Relaxed crystal structures

Fe8AsS7 (P4mm), relaxed in r2SCAN:
{"group": "P4mm", "cell": {"a": 7.631, "c": 5.416}, "sites": [["Fe", "4e", 0.2489, 0, 0.4962], ["Fe", "4f", 0.2499, 0.5, 0.5], ["As", "1a", 0, 0, 0.7666], ["S", "1b", 0.5, 0.5, 0.7362], ["S", "2c", 0.5, 0, 0.7329], ["S", "4d", 0.2511, 0.2511, 0.2629]]}

Fe8S7Cl (P4mm), relaxed in r2SCAN:
{"group": "P4mm", "cell": {"a": 7.46, "c": 5.59}, "sites": [["Fe", "4e", 0.2451, 0, 0.4769], ["Fe", "4f", 0.2635, 0.5, 0.495], ["Cl", "1a", 0, 0, 0.7731], ["S", "1b", 0.5, 0.5, 0.772], ["S", "2c", 0.5, 0, 0.7203], ["S", "4d", 0.2509, 0.2509, 0.2489]]}

Fe32AsS31 (P4mm), relaxed in r2SCAN:
{"group": "P4mm", "cell": {"a": 15.353, "c": 5.313}, "sites": [["Fe", "4e", 0.1253, 0, 0.497], ["Fe", "4e", 0.3749, 0, 0.5011], ["Fe", "4f", 0.125, 0.5, 0.5016], ["Fe", "4f", 0.375, 0.5, 0.5024], ["Fe", "8g", 0.125, 0.2499, 0.5015], ["Fe", "8g", 0.375, 0.25, 0.5023], ["As", "1a", 0, 0, 0.7689], ["S", "4e", 0.2499, 0, 0.7374], ["S", "2c", 0.5, 0, 0.7381], ["S", "4d", 0.2498, 0.2498, 0.7388], ["S", "4f", 0.2499, 0.5, 0.7391], ["S", "1b", 0.5, 0.5, 0.7394], ["S", "4d", 0.1256, 0.1256, 0.2619], ["S", "4d", 0.375, 0.375, 0.2655], ["S", "8g", 0.1251, 0.375, 0.2648]]}

Fe24AsS23 (P4mm), relaxed in r2SCAN:
{"group": "P4mm", "cell": {"a": 7.666, "c": 15.991}, "sites": [["Fe", "4e", 0.2487, 0, 0.4988], ["Fe", "4f", 0.2497, 0.5, 0.4996], ["Fe", "4e", 0.25, 0, 0.1679], ["Fe", "4f", 0.25, 0.5, 0.1678], ["Fe", "4e", 0.2502, 0, 0.8364], ["Fe", "4f", 0.2502, 0.5, 0.8368], ["As", "1a", 0, 0, 0.5899], ["S", "1b", 0.5, 0.5, 0.579], ["S", "2c", 0.5, 0, 0.5782], ["S", "4d", 0.2506, 0.2506, 0.42], ["S", "1a", 0, 0, 0.2467], ["S", "1b", 0.5, 0.5, 0.2467], ["S", "2c", 0.5, 0, 0.2467], ["S", "4d", 0.25, 0.25, 0.089], ["S", "1a", 0, 0, 0.9151], ["S", "1b", 0.5, 0.5, 0.9158], ["S", "2c", 0.5, 0, 0.9155], ["S", "4d", 0.2504, 0.2504, 0.7578]]}

Fe32AsSe8S23 (Cmm2), relaxed in r2SCAN:
{"group": "Cmm2", "cell": {"a": 10.682, "b": 11.122, "c": 21.813}, "sites": [["Fe", "8f", 0.1239, 0.1247, 0.0003], ["Fe", "8f", 0.125, 0.125, 0.2563], ["Fe", "8f", 0.125, 0.125, 0.4975], ["Fe", "8f", 0.1251, 0.1251, 0.7409], ["Fe", "8f", 0.1254, 0.3751, 0], ["Fe", "8f", 0.125, 0.375, 0.2563], ["Fe", "8f", 0.125, 0.375, 0.4975], ["Fe", "8f", 0.125, 0.3751, 0.7408], ["As", "2a", 0, 0, 0.9338], ["Se", "2a", 0, 0, 0.189], ["Se", "2b", 0, 0.5, 0.189], ["Se", "4c", 0.25, 0.25, 0.189], ["Se", "4d", 0.2501, 0, 0.8082], ["Se", "4e", 0, 0.2501, 0.8082], ["S", "2a", 0, 0, 0.4401], ["S", "2a", 0, 0, 0.684], ["S", "2b", 0, 0.5, 0.4401], ["S", "2b", 0, 0.5, 0.6838], ["S", "2b", 0, 0.5, 0.9422], ["S", "4c", 0.25, 0.25, 0.4401], ["S", "4c", 0.25, 0.25, 0.6839], ["S", "4c", 0.25, 0.25, 0.9427], ["S", "4d", 0.2488, 0, 0.0575], ["S", "4d", 0.25, 0, 0.3132], ["S", "4d", 0.25, 0, 0.5548], ["S", "4e", 0, 0.25, 0.3132], ["S", "4e", 0, 0.25, 0.5548], ["S", "4e", 0, 0.2522, 0.0581]]}

FeS (P4/nmm), relaxed in BEEF-vdW:
{"group": "P4/nmm", "origin": 1, "cell": {"a": 3.667, "c": 5.636}, "sites": [["Fe", "2a", 0, 0, 0], ["S", "2c", 0, 0.5, 0.2307]]}

Fe32AsSe8S23 (Cm), relaxed in r2SCAN:
{"group": "Cm", "cell": {"a": 10.686, "b": 11.129, "c": 21.731, "beta": 89.99}, "sites": [["Fe", "4b", -0.0041, 0.1243, 0.0013], ["Fe", "4b", 0, 0.375, 0], ["Fe", "4b", 0.2492, 0.1263, 0.0009], ["Fe", "4b", 0.251, 0.3768, 0.0008], ["Fe", "4b", -0.001, 0.125, 0.2699], ["Fe", "4b", -0.001, 0.375, 0.2699], ["Fe", "4b", 0.249, 0.125, 0.2699], ["Fe", "4b", 0.249, 0.375, 0.2699], ["Fe", "4b", -0.001, 0.125, 0.5118], ["Fe", "4b", -0.001, 0.375, 0.5118], ["Fe", "4b", 0.249, 0.125, 0.5118], ["Fe", "4b", 0.249, 0.375, 0.5118], ["Fe", "4b", -0.0011, 0.1251, 0.754], ["Fe", "4b", -0.0011, 0.3751, 0.7538], ["Fe", "4b", 0.249, 0.1251, 0.7541], ["Fe", "4b", 0.2488, 0.375, 0.7538], ["As", "2a", 0.8743, 0, 0.0687], ["Se", "2a", 0.3742, 0, 0.0681], ["Se", "4b", 0.1238, 0.2506, 0.0682], ["Se", "2a", 0.1231, 0, 0.9343], ["S", "2a", 0.6256, 0, 0.943], ["S", "4b", 0.374, 0.2486, 0.9428], ["Se", "2a", 0.1238, 0, 0.2022], ["Se", "2a", 0.6242, 0, 0.2023], ["Se", "4b", 0.374, 0.2501, 0.2023], ["S", "2a", 0.374, 0, 0.327], ["S", "2a", 0.874, 0, 0.327], ["S", "4b", 0.124, 0.25, 0.327], ["S", "2a", 0.124, 0, 0.4543], ["S", "2a", 0.624, 0, 0.4543], ["S", "4b", 0.374, 0.25, 0.4543], ["S", "2a", 0.374, 0, 0.5694], ["S", "2a", 0.874, 0, 0.5694], ["S", "4b", 0.124, 0.25, 0.5694], ["S", "2a", 0.1239, 0, 0.6966], ["S", "2a", 0.6239, 0, 0.6963], ["S", "4b", 0.3739, 0.25, 0.6964], ["S", "2a", 0.3742, 0, 0.8115], ["S", "2a", 0.8736, 0, 0.8115], ["S", "4b", 0.1239, 0.2503, 0.8115]]}

Fe24AsSe3S20 (Cmm2), relaxed in r2SCAN:
{"group": "Cmm2", "cell": {"a": 10.657, "b": 11.083, "c": 16.148}, "sites": [["Fe", "8f", 0.1228, 0.1234, 0], ["Fe", "8f", 0.125, 0.125, 0.3273], ["Fe", "8f", 0.1251, 0.125, 0.6545], ["Fe", "8f", 0.125, 0.375, 0.3273], ["Fe", "8f", 0.125, 0.3751, 0.6542], ["Fe", "8f", 0.1257, 0.3748, 0.0006], ["As", "2a", 0, 0, 0.9087], ["Se", "2b", 0, 0.5, 0.9092], ["Se", "4c", 0.25, 0.25, 0.9093], ["S", "2a", 0, 0, 0.2496], ["S", "2a", 0, 0, 0.5768], ["S", "2b", 0, 0.5, 0.2496], ["S", "2b", 0, 0.5, 0.5764], ["S", "4c", 0.25, 0.25, 0.2496], ["S", "4c", 0.25, 0.25, 0.5766], ["S", "4d", 0.2487, 0, 0.0778], ["S", "4d", 0.25, 0, 0.4051], ["S", "4d", 0.2502, 0, 0.7323], ["S", "4e", 0, 0.25, 0.4051], ["S", "4e", 0, 0.2502, 0.7322], ["S", "4e", 0, 0.2515, 0.0783]]}
